Relaxed point defects in Ti8CN2 (C2/m)

Each is one defect in a periodic cell, named by the atoms that it adds and removes. Nearby atoms may have rearranged, and its site needn't be the most stable one. Unless it was free, the lattice is the bulk crystal's, which may come from another functional.

One interstitial H atom (C4HN8Ti32), relaxed in r2SCAN with the lattice free:
45
Lattice="-0.0612 -7.0419 4.5235 -0.0612 7.0419 4.5235 -9.4478 0 -0.0064" pbc="T T T"
Ti -8.466 -1.472 1.049
Ti -5.789 0.006 1.094
N -3.716 0.004 1.093
Ti -8.471 1.471 1.054
Ti -1.698 0.005 1.159
Ti -3.125 -3.522 3.318
Ti -7.84 -0.005 3.296
Ti -3.116 3.52 3.278
N -1.104 3.52 3.348
Ti -5.795 -4.996 3.402
Ti -8.478 -3.522 3.367
N -1.094 -3.522 3.361
Ti -5.795 -2.048 3.402
Ti -1.062 -1.472 3.406
N -5.831 -0.004 3.353
Ti -3.766 -0.004 3.358
Ti -1.068 1.473 3.406
Ti -5.794 2.043 3.401
Ti -8.485 3.52 3.355
Ti -5.794 4.997 3.401
C -4.797 -3.522 4.491
C -0.075 -0.001 4.493
C -4.796 3.52 4.476
Ti -3.812 -4.996 5.584
N -8.493 -3.522 5.623
Ti -1.114 -3.522 5.612
Ti -3.812 -2.047 5.584
Ti -8.532 -1.473 5.578
Ti -5.85 -0.008 5.618
N -3.777 -0.006 5.616
Ti -8.527 1.47 5.573
Ti -3.823 2.016 5.556
N -8.47 3.52 5.621
Ti -1.06 3.52 5.611
Ti -3.823 5.024 5.556
Ti -6.482 -3.522 5.681
Ti -1.76 -0.007 5.683
Ti -6.473 3.52 5.68
H -2.875 3.52 6.018
Ti -7.902 0.003 7.82
Ti -1.129 -1.475 7.93
N -5.892 0.003 7.876
Ti -3.827 0.003 7.881
Ti -1.124 1.471 7.93
C -0.137 -0.001 9.017

Cu in place of one Ti atom (C6CuN12Ti47), relaxed in r2SCAN:
66
Lattice="9.4513 0 0.0107 -4.6072 -3.5154 -9.0365 0.1185 7.0308 -9.0312" pbc="T T T"
Ti -0.76 3.534 -16.947
N 1.272 3.512 -16.922
Ti 3.272 3.482 -16.858
Ti -2.896 3.534 -14.772
N -0.87 3.523 -14.7
Ti 1.213 3.507 -14.651
Ti -0.822 1.477 -14.634
Ti 3.899 2.035 -14.623
C 4.898 3.507 -13.555
Ti 5.901 2.047 -12.463
Ti 5.89 4.983 -12.481
N -3.521 -0.004 -12.416
Ti -1.509 -0.007 -12.364
Ti 3.865 0.004 -12.414
Ti 1.16 1.471 -12.443
Ti -0.864 3.525 -12.428
N 1.207 3.52 -12.396
Ti 3.22 3.515 -12.351
Ti 1.172 5.57 -12.447
Ti -0.792 -1.46 -10.171
Ti 1.814 0.023 -10.198
Ti 5.888 -0.03 -10.164
N -0.914 3.54 -10.165
Ti 6.528 3.551 -10.214
Ti 3.83 -2.055 -10.134
N 3.833 -0.01 -10.14
Ti -0.896 1.48 -10.095
Ti 3.855 2.051 -10.114
Ti 1.153 3.529 -10.142
Ti 3.845 5.002 -10.096
Ti -0.858 5.578 -10.112
C 4.864 -3.429 -8.988
C 0.112 0.019 -9.021
C 4.846 3.505 -9.023
Cu 5.788 -2.054 -7.9
Ti 1.119 -1.467 -7.944
Ti -1.608 -0.185 -7.878
Ti 3.81 0.007 -7.901
N 5.844 -0.033 -7.922
Ti 1.1 1.479 -7.922
Ti 5.872 2.037 -7.949
Ti -0.925 3.55 -7.904
N 1.147 3.534 -7.89
Ti 5.831 4.98 -7.933
Ti 1.086 5.585 -7.949
Ti 3.158 3.516 -7.838
Ti 1.76 0.003 -5.697
N 3.774 -0.01 -5.672
Ti 6.467 3.525 -5.693
Ti 3.765 -2.062 -5.594
Ti -0.905 -1.474 -5.593
Ti 5.829 -0.032 -5.646
Ti -0.943 1.452 -5.643
Ti 3.796 2.045 -5.595
Ti 1.095 3.521 -5.639
N 8.478 3.5 -5.638
C 0.066 0.013 -4.52
C 4.785 3.513 -4.509
Ti 3.743 -0.01 -3.39
N 5.812 -0.007 -3.39
Ti 1.051 1.465 -3.401
Ti 5.792 2.041 -3.423
Ti 7.823 -0.023 -3.331
Ti 1.694 0.054 -1.16
N 3.709 0.024 -1.122
Ti 5.781 -0.02 -1.13

Cu in place of one C atom (C5CuN12Ti48), relaxed in r2SCAN:
66
Lattice="9.4513 0 0.0107 -4.6072 -3.5154 -9.0365 0.1185 7.0308 -9.0312" pbc="T T T"
Ti -0.817 3.386 -16.938
N 1.197 3.462 -16.949
Ti 3.089 3.029 -16.842
Ti -2.853 3.461 -14.785
N -0.85 3.478 -14.66
Ti -0.83 1.432 -14.617
Ti 3.897 1.988 -14.594
Ti 1.198 3.484 -14.644
C 4.894 3.519 -13.596
Ti 1.171 1.465 -12.468
Ti 5.903 2.04 -12.482
Ti 5.88 4.96 -12.501
N -3.501 -0.012 -12.412
Ti -1.497 -0.024 -12.352
Ti 3.873 0.005 -12.433
Ti -0.869 3.515 -12.419
N 1.205 3.511 -12.422
Ti 3.218 3.52 -12.395
Ti 1.173 5.557 -12.409
Ti 3.688 -1.987 -10.319
N 3.837 0.002 -10.18
Ti 5.901 -0.024 -10.151
Ti 1.814 0.051 -10.237
Ti -0.834 1.491 -10.15
Ti 3.838 2.038 -10.154
N -0.91 3.535 -10.186
Ti 1.171 3.512 -10.178
Ti 6.525 3.565 -10.215
Ti 3.797 4.98 -10.162
Ti -0.865 -1.47 -10.085
Ti -0.864 5.556 -10.132
C 4.786 3.499 -9.088
C 0.173 -0.002 -9.035
Cu 4.644 -2.682 -8.325
Ti 1.144 -1.521 -7.96
Ti 1.167 1.475 -7.96
Ti 5.787 2.1 -7.956
Ti 1.108 5.539 -7.971
Ti 3.875 -0.027 -7.92
N 5.937 0.131 -7.882
Ti -0.924 3.495 -7.916
N 1.131 3.522 -7.899
Ti 3.135 3.519 -7.852
Ti 5.685 4.908 -7.924
Ti -2.896 -1.729 -7.791
Ti -1.45 0.304 -7.838
Ti 3.8 -2.105 -5.74
Ti 1.76 -0.029 -5.709
N 3.779 -0.044 -5.679
Ti 6.473 3.491 -5.711
Ti -0.924 -1.499 -5.637
Ti 5.847 0.044 -5.626
Ti 3.79 2.027 -5.605
Ti 1.116 3.505 -5.632
N 8.497 3.49 -5.63
Ti -0.889 1.472 -5.542
C 0.082 -0.045 -4.513
C 4.798 3.486 -4.506
Ti 3.728 -0.026 -3.402
N 5.792 -0.028 -3.396
Ti 1.044 1.447 -3.385
Ti 5.797 2.019 -3.411
Ti 7.807 -0.109 -3.347
Ti 5.718 -0.076 -1.157
N 3.668 -0.006 -1.149
Ti 1.667 0.066 -1.119

Cu in place of one N atom (C6CuN11Ti48, net moment 1.2 μB), relaxed in r2SCAN:
66
Lattice="9.4513 0 0.0107 -4.6072 -3.5154 -9.0365 0.1185 7.0308 -9.0312" pbc="T T T"
Ti -0.771 3.519 -17.071
N 1.288 3.52 -16.936
Ti 3.324 3.535 -16.858
Ti -3.243 3.57 -15.029
Ti -0.78 1.297 -14.788
Ti 1.346 3.521 -14.71
Ti 3.849 2.047 -14.599
Cu -1.143 3.496 -14.193
C 4.879 3.518 -13.528
Ti 1.133 1.5 -12.485
Ti 6.02 2.076 -12.544
Ti 6.007 4.961 -12.525
Ti 1.133 5.534 -12.49
N -3.502 0.025 -12.431
Ti -1.494 -0.013 -12.37
Ti 3.892 0.016 -12.423
N 1.234 3.517 -12.31
Ti 3.234 3.519 -12.315
Ti -0.79 3.526 -11.976
Ti 1.813 0.026 -10.228
N 3.823 0.011 -10.184
Ti 5.895 0.035 -10.177
Ti 6.508 3.506 -10.189
Ti 3.852 -2.032 -10.13
Ti -0.874 -1.471 -10.142
Ti -0.872 1.447 -10.089
Ti 3.873 2.049 -10.124
Ti 1.21 3.496 -10.073
Ti 3.86 4.985 -10.102
Ti 8.566 5.585 -10.06
N -0.908 3.516 -9.968
C -4.57 -3.504 -9.049
C 0.134 -0.023 -9.047
C 4.847 3.528 -9.032
Ti -3.573 -1.974 -8.074
Ti 1.162 5.519 -8.017
Ti 1.127 -1.477 -7.945
Ti 3.8 0.016 -7.916
N 5.859 0.044 -7.912
Ti -1.58 0.082 -7.885
Ti 1.093 1.433 -7.918
Ti 5.81 2.064 -7.916
Ti 3.155 3.402 -7.864
Ti -0.914 3.506 -7.873
N 1.15 3.477 -7.866
Ti 5.843 5.003 -7.921
Ti -0.906 -1.308 -5.75
Ti 1.763 0.043 -5.698
Ti 5.842 -0.002 -5.655
Ti 1.118 3.506 -5.651
Ti 6.488 3.473 -5.686
Ti 3.721 -2.035 -5.562
N 3.773 -0.01 -5.644
Ti -0.94 1.493 -5.602
Ti 3.795 2.015 -5.592
N 8.495 3.527 -5.627
C 0.066 0.018 -4.522
C 4.796 3.497 -4.511
Ti 3.783 -0.011 -3.385
N 5.837 -0.019 -3.388
Ti 1.056 1.482 -3.43
Ti 5.79 2.041 -3.416
Ti 7.842 0.017 -3.323
Ti 1.696 -0.017 -1.238
N 3.715 -0.002 -1.188
Ti 5.796 -0.007 -1.125

P in place of one Ti atom (C6N12PTi47), relaxed in r2SCAN:
66
Lattice="9.4513 0 0.0107 -4.6072 -3.5154 -9.0365 0.1185 7.0308 -9.0312" pbc="T T T"
C -4.436 3.514 -18.001
Ti -0.745 3.509 -16.897
N 1.283 3.515 -16.945
Ti 3.277 3.515 -16.885
P -3.328 3.509 -14.775
N -0.647 3.517 -14.709
Ti 1.328 3.515 -14.657
Ti -0.884 1.542 -14.629
Ti 3.859 1.999 -14.648
C 0.154 0.047 -13.557
C 4.815 3.514 -13.56
Ti 5.974 2.037 -12.578
Ti 5.974 4.993 -12.587
Ti 1.178 1.474 -12.455
Ti -0.83 3.52 -12.452
N -3.526 -0.009 -12.418
Ti -1.514 -0.019 -12.354
Ti 3.873 -0.016 -12.42
N 1.225 3.518 -12.393
Ti 1.18 5.561 -12.437
Ti 3.229 3.519 -12.325
Ti 6.532 3.534 -10.28
Ti 1.816 -0.021 -10.217
N 3.828 -0.007 -10.164
Ti 5.896 -0.004 -10.152
N -0.91 3.523 -10.165
Ti 3.895 -2.051 -10.089
Ti -0.873 -1.47 -10.107
Ti -0.88 1.47 -10.122
Ti 3.853 2.042 -10.111
Ti 1.165 3.524 -10.142
Ti 3.86 4.988 -10.109
Ti -0.836 5.566 -10.104
C 0.128 -0.003 -9.031
C 4.865 3.52 -9.049
Ti 1.111 1.478 -7.957
Ti 5.843 2.039 -7.97
Ti 5.857 4.981 -7.952
Ti 1.123 -1.466 -7.938
Ti 3.812 0.007 -7.899
N 5.874 -0.009 -7.884
Ti -0.916 3.51 -7.907
N 1.152 3.525 -7.89
Ti 5.868 -2.048 -7.819
Ti -1.563 0.002 -7.842
Ti 3.171 3.522 -7.846
Ti 1.139 5.563 -7.826
Ti 1.716 0.027 -5.701
Ti 6.44 3.487 -5.712
Ti 3.744 -2.001 -5.618
Ti -0.999 -1.539 -5.595
N 3.729 0.033 -5.645
Ti 5.805 0.099 -5.63
Ti -0.94 1.442 -5.598
Ti 3.783 2.075 -5.6
Ti 1.079 3.42 -5.64
N 8.454 3.482 -5.64
C 0.037 -0.044 -4.513
Ti 3.753 0.011 -3.388
N 5.808 0.008 -3.375
Ti 1.032 1.451 -3.408
Ti 5.752 2.061 -3.426
Ti 7.823 0.017 -3.3
Ti 1.719 -0.004 -1.128
N 3.724 0 -1.129
Ti 5.783 -0.003 -1.141

P in place of one C atom (C5N12PTi48), relaxed in r2SCAN:
66
Lattice="9.4513 0 0.0107 -4.6072 -3.5154 -9.0365 0.1185 7.0308 -9.0312" pbc="T T T"
Ti -0.821 3.515 -16.935
N 1.202 3.515 -16.904
Ti 3.15 3.516 -16.75
Ti -2.85 3.512 -14.713
N -0.855 3.512 -14.662
Ti -0.827 1.46 -14.646
Ti 3.915 2.038 -14.612
Ti 1.191 3.514 -14.637
C 4.901 3.522 -13.537
Ti 1.168 1.473 -12.465
Ti 5.898 2.04 -12.461
Ti 1.167 5.553 -12.472
N -3.521 0 -12.42
Ti -1.508 -0.013 -12.361
Ti 3.858 0.021 -12.431
Ti -0.871 3.494 -12.425
N 1.202 3.512 -12.414
Ti 5.913 4.978 -12.438
Ti 3.217 3.525 -12.349
Ti 3.688 -1.936 -10.211
Ti 5.885 0.017 -10.16
Ti 1.794 0.078 -10.221
N 3.818 0.052 -10.161
Ti 6.517 3.436 -10.211
N -0.909 3.464 -10.162
Ti 1.16 3.499 -10.166
Ti 8.413 5.453 -10.206
Ti -0.867 -1.462 -10.122
Ti -0.861 1.447 -10.139
Ti 3.864 2.067 -10.131
Ti 3.859 4.978 -10.114
C 0.12 -0.012 -9.033
C 4.843 3.527 -9.024
Ti -3.451 -1.937 -7.851
Ti 1.104 -1.462 -7.943
Ti 3.803 0.017 -7.891
N 5.872 0.051 -7.895
Ti 1.099 1.448 -7.926
Ti 5.823 2.068 -7.918
Ti -0.923 3.499 -7.897
N 1.145 3.464 -7.897
Ti 5.829 4.977 -7.935
Ti -1.555 0.079 -7.846
Ti 3.169 3.438 -7.836
Ti 1.274 5.452 -7.846
Ti 1.746 -0.01 -5.708
Ti 6.47 3.529 -5.696
Ti 3.796 -2.037 -5.585
Ti -0.951 -1.463 -5.619
N 3.76 0.004 -5.643
Ti 5.833 0.021 -5.632
Ti -0.936 1.476 -5.596
Ti 3.795 2.042 -5.592
Ti 1.105 3.495 -5.626
N 8.483 3.515 -5.637
C 0.061 -0.006 -4.52
C 4.785 3.515 -4.51
Ti 3.772 0.001 -3.42
N 5.818 0.003 -3.395
Ti 1.048 1.477 -3.445
Ti 5.79 2.055 -3.411
Ti 7.812 0.004 -3.344
Ti 1.813 0 -1.307
N 3.76 0 -1.153
Ti 5.784 0.001 -1.122
P 0 0 0

P in place of one N atom (C6N11PTi48), relaxed in r2SCAN:
66
Lattice="9.4513 0 0.0107 -4.6072 -3.5154 -9.0365 0.1185 7.0308 -9.0312" pbc="T T T"
Ti -0.775 3.515 -17.113
N 1.306 3.516 -16.976
Ti 3.316 3.519 -16.875
Ti -3.1 3.517 -14.837
Ti -0.857 1.261 -14.672
P -0.855 3.517 -14.663
Ti 1.438 3.514 -14.671
Ti 3.883 2.045 -14.604
C 4.861 3.515 -13.498
Ti 1.154 1.469 -12.453
Ti 5.92 2.045 -12.455
Ti 5.924 4.984 -12.457
Ti 1.151 5.555 -12.47
N -3.523 0.008 -12.409
Ti -1.511 -0.02 -12.355
Ti 3.868 0.008 -12.4
N 1.213 3.512 -12.35
Ti 3.211 3.513 -12.315
Ti -0.849 3.514 -12.238
Ti 1.807 0.012 -10.206
N 3.815 0.004 -10.156
Ti 5.879 0.017 -10.153
Ti 6.52 3.511 -10.193
Ti 3.854 -2.039 -10.123
Ti -0.874 -1.466 -10.142
Ti -0.875 1.461 -10.117
Ti 3.861 2.043 -10.113
N -0.912 3.514 -10.109
Ti 1.163 3.503 -10.129
Ti 3.86 4.978 -10.122
Ti -0.875 5.568 -10.112
C 0.117 -0.012 -9.039
C 4.841 3.523 -9.026
Ti -3.593 -2.025 -8.005
Ti 1.132 5.545 -7.99
Ti 1.098 -1.475 -7.932
Ti 3.799 0.001 -7.905
N 5.858 0.019 -7.902
Ti -1.589 0.074 -7.88
Ti 1.082 1.449 -7.923
Ti 5.807 2.061 -7.916
Ti 3.139 3.439 -7.865
Ti -0.927 3.516 -7.906
N 1.134 3.496 -7.895
Ti 5.82 4.992 -7.917
Ti -0.974 -1.258 -5.651
Ti 1.755 0.027 -5.694
Ti 6.478 3.49 -5.682
Ti 3.764 -2.044 -5.573
N 3.764 -0.016 -5.641
Ti 5.837 -0.001 -5.642
Ti -0.94 1.506 -5.601
Ti 3.789 2.01 -5.593
Ti 1.108 3.516 -5.646
N 8.486 3.532 -5.631
C 0.083 0.05 -4.494
C 4.808 3.466 -4.482
Ti 3.762 -0.009 -3.377
N 5.82 -0.005 -3.375
Ti 1.06 1.485 -3.408
Ti 5.794 2.038 -3.393
Ti 7.831 0.023 -3.314
Ti 1.69 -0.01 -1.218
N 3.708 -0.002 -1.185
Ti 5.784 -0.006 -1.135
C 0.02 0.004 -0.024

As in place of one Ti atom (AsC6N12Ti47), relaxed in r2SCAN:
66
Lattice="9.4513 0 0.0107 -4.6072 -3.5154 -9.0365 0.1185 7.0308 -9.0312" pbc="T T T"
C -4.44 3.514 -18.01
Ti -0.739 3.514 -16.906
N 1.288 3.517 -16.949
Ti 3.282 3.517 -16.887
As -3.134 3.518 -14.771
N -0.619 3.519 -14.719
Ti 1.336 3.518 -14.655
Ti -0.865 1.529 -14.633
Ti 3.869 2.009 -14.641
C 0.158 0.044 -13.554
C 4.803 3.517 -13.533
Ti 5.954 2.039 -12.543
Ti -0.841 3.521 -12.452
Ti 5.953 4.996 -12.547
N -3.524 -0.007 -12.416
Ti -1.512 -0.018 -12.353
Ti 3.871 -0.017 -12.417
Ti 1.176 1.475 -12.45
N 1.214 3.519 -12.389
Ti 1.177 5.563 -12.434
Ti 3.216 3.521 -12.313
Ti 6.534 3.532 -10.263
Ti 1.816 -0.015 -10.216
N 3.827 -0.004 -10.163
Ti 5.894 0 -10.152
N -0.91 3.522 -10.164
Ti 3.894 -2.047 -10.093
Ti -0.874 -1.467 -10.105
Ti -0.879 1.471 -10.124
Ti 3.856 2.043 -10.109
Ti 1.16 3.521 -10.142
Ti 3.858 4.991 -10.105
Ti -0.839 5.565 -10.109
C 0.128 0 -9.031
C 4.863 3.522 -9.043
Ti 1.112 1.475 -7.953
Ti 5.843 2.045 -7.961
Ti 5.859 4.982 -7.95
Ti 5.867 -2.029 -7.862
Ti 1.126 -1.463 -7.942
Ti 3.813 0.008 -7.899
N 5.877 0.002 -7.886
Ti -0.915 3.512 -7.904
N 1.154 3.517 -7.892
Ti 1.139 5.549 -7.864
Ti -1.558 0.013 -7.841
Ti 3.173 3.514 -7.843
Ti 1.723 0.022 -5.7
Ti 6.447 3.495 -5.707
Ti 3.752 -2.006 -5.611
Ti -0.981 -1.523 -5.598
N 3.734 0.032 -5.64
Ti 5.809 0.088 -5.628
Ti -0.94 1.447 -5.597
Ti 3.784 2.073 -5.597
Ti 1.082 3.432 -5.638
N 8.459 3.487 -5.635
C 0.042 -0.038 -4.512
Ti 3.751 0.017 -3.384
N 5.809 0.011 -3.371
Ti 1.034 1.455 -3.411
Ti 5.755 2.063 -3.424
Ti 7.824 0.022 -3.301
Ti 1.717 -0.001 -1.138
N 3.722 0.003 -1.13
Ti 5.781 0.003 -1.137

As in place of one C atom (AsC5N12Ti48), relaxed in r2SCAN:
66
Lattice="9.4513 0 0.0107 -4.6072 -3.5154 -9.0365 0.1185 7.0308 -9.0312" pbc="T T T"
Ti -0.827 3.515 -16.933
N 1.18 3.515 -16.894
Ti 3.107 3.514 -16.713
Ti -2.844 3.51 -14.706
N -0.855 3.511 -14.655
Ti -0.832 1.457 -14.647
Ti 3.916 2.038 -14.61
Ti 1.182 3.515 -14.623
C 4.902 3.523 -13.536
Ti 1.168 1.475 -12.468
Ti 5.899 2.037 -12.465
Ti 1.164 5.552 -12.472
N -3.521 -0.001 -12.419
Ti -1.507 -0.017 -12.359
Ti 3.856 0.028 -12.437
Ti -0.874 3.486 -12.425
N 1.202 3.512 -12.412
Ti 5.921 4.978 -12.438
Ti 3.218 3.53 -12.347
Ti 3.631 -1.903 -10.242
Ti 5.886 0.019 -10.162
Ti 1.789 0.104 -10.223
N 3.818 0.066 -10.163
N -0.909 3.45 -10.162
Ti 6.514 3.41 -10.212
Ti 1.161 3.496 -10.168
Ti 8.356 5.42 -10.237
Ti -0.867 -1.46 -10.12
Ti -0.857 1.441 -10.143
Ti 3.867 2.073 -10.136
Ti 3.858 4.976 -10.113
C 0.12 -0.015 -9.032
C 4.843 3.53 -9.025
Ti 1.105 -1.46 -7.944
Ti 3.801 0.02 -7.889
N 5.871 0.065 -7.895
Ti 1.095 1.442 -7.921
Ti 5.82 2.074 -7.914
N 1.145 3.449 -7.894
Ti -0.923 3.497 -7.895
Ti 5.83 4.975 -7.937
Ti -3.393 -1.905 -7.82
Ti -1.551 0.105 -7.845
Ti 3.173 3.412 -7.834
Ti 1.331 5.419 -7.815
Ti 1.745 -0.014 -5.71
Ti 6.47 3.533 -5.698
Ti 3.799 -2.037 -5.585
Ti -0.958 -1.462 -5.619
N 3.761 0.003 -5.645
Ti 5.836 0.03 -5.632
Ti -0.937 1.478 -5.592
Ti 3.795 2.04 -5.589
Ti 1.106 3.487 -5.62
N 8.484 3.517 -5.638
C 0.061 -0.008 -4.521
C 4.785 3.515 -4.51
Ti 3.78 0 -3.434
N 5.818 0.005 -3.402
Ti 7.807 0.006 -3.351
Ti 1.047 1.477 -3.447
Ti 5.794 2.058 -3.41
Ti 1.855 0.001 -1.344
N 3.783 0 -1.163
Ti 5.789 0.001 -1.124
As 0 0 0

As in place of one N atom (AsC6N11Ti48), relaxed in r2SCAN:
66
Lattice="9.4513 0 0.0107 -4.6072 -3.5154 -9.0365 0.1185 7.0308 -9.0312" pbc="T T T"
Ti -0.774 3.516 -17.161
N 1.309 3.516 -16.977
Ti 3.327 3.52 -16.869
Ti -3.196 3.535 -14.893
Ti -0.845 1.202 -14.69
Ti 1.477 3.512 -14.674
Ti 3.868 2.044 -14.593
As -0.899 3.515 -14.639
C 4.851 3.515 -13.487
Ti 1.153 1.469 -12.452
Ti 5.93 2.047 -12.465
Ti 5.933 4.982 -12.464
Ti 1.15 5.551 -12.475
N -3.521 0.013 -12.409
Ti -1.507 -0.017 -12.354
Ti 3.871 0.012 -12.396
N 1.21 3.51 -12.335
Ti 3.208 3.511 -12.301
Ti -0.841 3.514 -12.167
Ti 1.809 0.02 -10.204
N 3.815 0.005 -10.157
Ti 5.88 0.023 -10.155
Ti 6.515 3.51 -10.192
Ti 3.851 -2.036 -10.125
Ti -0.872 -1.465 -10.149
Ti -0.878 1.457 -10.108
Ti 3.864 2.043 -10.112
N -0.912 3.513 -10.08
Ti 1.169 3.499 -10.115
Ti 3.86 4.976 -10.122
Ti -0.879 5.571 -10.104
C 0.118 -0.018 -9.041
C 4.841 3.526 -9.027
Ti -3.586 -2.016 -8.034
Ti 1.142 5.54 -8.01
Ti 1.1 -1.478 -7.933
Ti 3.798 0.001 -7.907
N 5.855 0.025 -7.904
Ti -1.591 0.084 -7.885
Ti 1.075 1.443 -7.917
Ti 5.802 2.064 -7.911
Ti 3.138 3.417 -7.867
Ti -0.927 3.517 -7.902
N 1.134 3.489 -7.89
Ti 5.819 4.996 -7.914
Ti -0.963 -1.202 -5.669
Ti 1.758 0.035 -5.694
Ti 6.48 3.484 -5.681
Ti 3.746 -2.043 -5.56
N 3.768 -0.019 -5.64
Ti 5.842 -0.006 -5.646
Ti -0.943 1.517 -5.599
Ti 3.787 1.999 -5.587
Ti 1.113 3.515 -5.647
N 8.488 3.536 -5.629
C 0.091 0.066 -4.489
C 4.817 3.449 -4.474
Ti 3.767 -0.012 -3.376
N 5.825 -0.009 -3.377
Ti 1.067 1.492 -3.406
Ti 5.804 2.034 -3.387
Ti 7.836 0.022 -3.314
Ti 1.689 -0.015 -1.232
N 3.71 -0.002 -1.205
Ti 5.79 -0.01 -1.138
C 0.023 0.005 -0.032

Zr in place of one Ti atom (C6N12Ti47Zr), relaxed in r2SCAN:
66
Lattice="9.4513 0 0.0107 -4.6072 -3.5154 -9.0365 0.1185 7.0308 -9.0312" pbc="T T T"
Zr -0.86 3.515 -16.94
N 1.32 3.515 -16.934
Ti 3.294 3.516 -16.87
Ti -2.879 3.512 -14.707
Ti -0.812 1.462 -14.615
Ti 3.909 2.044 -14.626
N -0.857 3.514 -14.609
Ti 1.225 3.514 -14.649
C 4.891 3.516 -13.529
Ti 1.166 5.56 -12.456
N -3.523 0.003 -12.418
Ti -1.513 0.004 -12.367
Ti 3.862 0 -12.416
Ti 1.17 1.464 -12.446
Ti 5.882 2.044 -12.437
Ti -0.86 3.512 -12.41
N 1.203 3.512 -12.404
Ti 3.21 3.51 -12.354
Ti 5.891 4.985 -12.442
Ti -0.857 -1.459 -10.159
Ti 1.811 0.01 -10.213
N 3.82 0.003 -10.159
Ti 5.882 -0.002 -10.154
N -0.906 3.512 -10.162
Ti 1.156 3.518 -10.158
Ti 6.536 3.503 -10.206
Ti 3.868 4.976 -10.15
Ti 3.846 -2.042 -10.126
Ti -0.868 1.468 -10.121
Ti 3.858 2.045 -10.115
Ti -0.881 5.558 -10.128
C 0.123 -0.002 -9.032
C 4.848 3.517 -9.025
Ti 5.799 -2.045 -7.93
Ti 1.137 -1.46 -7.944
Ti -1.565 -0.015 -7.852
Ti 3.804 0.002 -7.899
N 5.874 -0.001 -7.894
Ti 1.113 1.472 -7.938
Ti 5.839 2.044 -7.932
Ti -0.923 3.513 -7.906
N 1.148 3.516 -7.898
Ti 5.863 4.975 -7.938
Ti 1.073 5.559 -7.936
Ti 3.161 3.532 -7.845
Ti 1.748 0.006 -5.697
Ti 6.475 3.512 -5.689
Ti 3.79 -2.044 -5.596
Ti -0.933 -1.464 -5.586
N 3.758 0.003 -5.645
Ti 5.823 -0.001 -5.634
Ti -0.929 1.469 -5.612
Ti 3.798 2.049 -5.607
Ti 1.096 3.518 -5.637
N 8.483 3.514 -5.637
C 0.063 0.005 -4.516
C 4.789 3.51 -4.506
Ti 3.752 0.003 -3.395
N 5.817 0 -3.386
Ti 1.045 1.476 -3.428
Ti 5.784 2.047 -3.419
Ti 7.825 0.002 -3.326
Ti 1.671 0.001 -1.211
N 3.694 0.001 -1.201
Ti 5.771 0.001 -1.141
C -0.006 0 -0.017

Zr in place of one C atom (C5N12Ti48Zr), relaxed in r2SCAN:
66
Lattice="9.4513 0 0.0107 -4.6072 -3.5154 -9.0365 0.1185 7.0308 -9.0312" pbc="T T T"
Ti -0.884 3.397 -16.966
N 1.09 3.487 -16.938
Ti 2.944 2.987 -16.809
Ti -2.851 3.529 -14.754
N -0.864 3.496 -14.654
Ti -0.87 1.438 -14.616
Ti 3.977 2.013 -14.63
Ti 1.166 3.47 -14.615
C 4.909 3.533 -13.579
Ti 1.148 1.457 -12.462
Ti 5.928 2.04 -12.475
Ti 5.868 4.971 -12.468
Ti 1.198 5.543 -12.462
Ti -1.496 -0.071 -12.354
N -3.501 -0.013 -12.411
Ti 3.876 0.023 -12.439
Ti -0.871 3.524 -12.413
N 1.203 3.496 -12.425
Ti 3.217 3.466 -12.405
Ti 3.618 -1.956 -10.259
N 3.836 0.034 -10.186
Ti 5.897 -0.021 -10.172
Ti 1.809 0.086 -10.248
Ti -0.85 1.489 -10.164
Ti 3.869 2.049 -10.185
N -0.892 3.535 -10.181
Ti 1.183 3.456 -10.207
Ti 6.537 3.606 -10.201
Ti 3.776 4.972 -10.167
Ti -0.862 -1.468 -10.094
Ti -0.819 5.555 -10.143
C 0.16 -0.004 -9.053
C 4.79 3.511 -9.1
Zr 4.781 -2.948 -8.224
Ti 1.153 -1.517 -7.973
Ti 1.156 1.427 -7.953
Ti 1.245 5.386 -7.966
Ti 3.851 -0.006 -7.929
N 5.928 0.202 -7.898
Ti 5.804 2.141 -7.945
N 1.136 3.424 -7.906
Ti 3.152 3.4 -7.855
Ti -0.915 3.479 -7.911
Ti 5.627 4.924 -7.908
Ti -2.799 -1.606 -7.845
Ti -1.442 0.343 -7.823
Ti 3.73 -2.073 -5.66
Ti 1.746 0.034 -5.712
N 3.769 -0.025 -5.672
Ti 6.483 3.577 -5.708
Ti -0.914 -1.48 -5.629
Ti 5.833 0.024 -5.609
Ti 3.816 2.034 -5.604
Ti 1.128 3.447 -5.614
N 8.51 3.516 -5.634
Ti -0.918 1.492 -5.527
C 0.071 -0.033 -4.509
C 4.797 3.5 -4.511
Ti 3.736 -0.001 -3.411
N 5.799 -0.02 -3.392
Ti 1.021 1.45 -3.394
Ti 5.813 2.032 -3.428
Ti 7.813 -0.089 -3.33
Ti 5.711 -0.077 -1.177
N 3.683 -0.006 -1.181
Ti 1.687 0.054 -1.209
